Relaxed surfaces of Si8Ca3H (R-3m)

Miller indices refer to the conventional cell with roughly a = 3.8 Å, c = 113.1 Å. A slab's termination, or an adsorbate's site, needn't be the most stable one. Unless it was free, the lattice is the bulk crystal's, which may come from another functional.

A (0001) slab (6 Ca, 2 H and 16 Si atoms), relaxed in RPBE:
24
Lattice="3.8926 0 0 -1.9463 3.3711 0 0 0 52.0295" pbc="T T F"
H 0 0 7.474
Ca 0 2.247 8.3
Si 1.946 1.124 10.462
Si 0 2.247 11.435
Ca 1.946 1.124 13.61
Si 0 0 15.662
Si 0 2.247 16.488
Ca 1.946 1.124 18.555
Si 0 0 20.764
Si 1.946 1.124 21.663
Si 1.946 1.124 24.038
Si 0 2.247 24.822
Si 0 2.247 27.207
Si 0 0 27.992
Si 0 0 30.366
Si 1.946 1.124 31.265
Ca 0 0 33.474
Si 0 2.247 35.542
Si 1.946 1.124 36.367
Ca 0 0 38.419
Si 0 2.247 40.594
Si 0 0 41.567
Ca 0 2.247 43.73
H 1.946 1.124 44.555

A (0001) slab (18 Ca, 6 H and 48 Si atoms), relaxed in RPBE with the first 63 atoms held:
72
Lattice="0 6.7421 0 -5.8388 3.3711 0 0 0 52.0295" pbc="T T F"
H 0 0 6.224
H -1.946 3.371 6.224
H -3.893 6.742 6.224
Ca -3.893 2.247 7.05
Ca 0 2.247 7.05
Ca -1.946 5.618 7.05
Si -1.946 1.124 9.212
Si -3.893 4.495 9.212
Si 0 4.495 9.212
Si -3.893 2.247 10.185
Si 0 2.247 10.185
Si -1.946 5.618 10.185
Ca -1.946 1.124 12.36
Ca -3.893 4.495 12.36
Ca 0 4.495 12.36
Si 0 0 14.412
Si -1.946 3.371 14.412
Si -3.893 6.742 14.412
Si -3.893 2.247 15.238
Si 0 2.247 15.238
Si -1.946 5.618 15.238
Ca -1.946 1.124 17.305
Ca -3.893 4.495 17.305
Ca 0 4.495 17.305
Si 0 0 19.514
Si -1.946 3.371 19.514
Si -3.893 6.742 19.514
Si -1.946 1.124 20.413
Si -3.893 4.495 20.413
Si 0 4.495 20.413
Si -1.946 1.124 22.788
Si -3.893 4.495 22.788
Si 0 4.495 22.788
Si -3.893 2.247 23.572
Si 0 2.247 23.572
Si -1.946 5.618 23.572
Si -3.893 2.247 25.957
Si 0 2.247 25.957
Si -1.946 5.618 25.957
Si 0 0 26.742
Si -1.946 3.371 26.742
Si -3.893 6.742 26.742
Si 0 0 29.116
Si -1.946 3.371 29.116
Si -3.893 6.742 29.116
Si -1.946 1.124 30.015
Si -3.893 4.495 30.015
Si 0 4.495 30.015
Ca 0 0 32.224
Ca -1.946 3.371 32.224
Ca -3.893 6.742 32.224
Si -3.893 2.247 34.292
Si 0 2.247 34.292
Si -1.946 5.618 34.292
Si -1.946 1.124 35.117
Si -3.893 4.495 35.117
Si 0 4.495 35.117
Ca 0 0 37.169
Ca -1.946 3.371 37.169
Ca -3.893 6.742 37.169
Si -3.893 2.247 39.344
Si 0 2.247 39.344
Si -1.946 5.618 39.344
Si 0 0 40.317
Si -1.946 3.371 40.316
Si -3.893 6.742 40.316
Ca -3.893 2.248 42.478
Ca 0 2.247 42.478
Ca -1.946 5.619 42.478
H -1.951 1.126 43.295
H -3.888 4.497 43.295
H 0 4.49 43.295
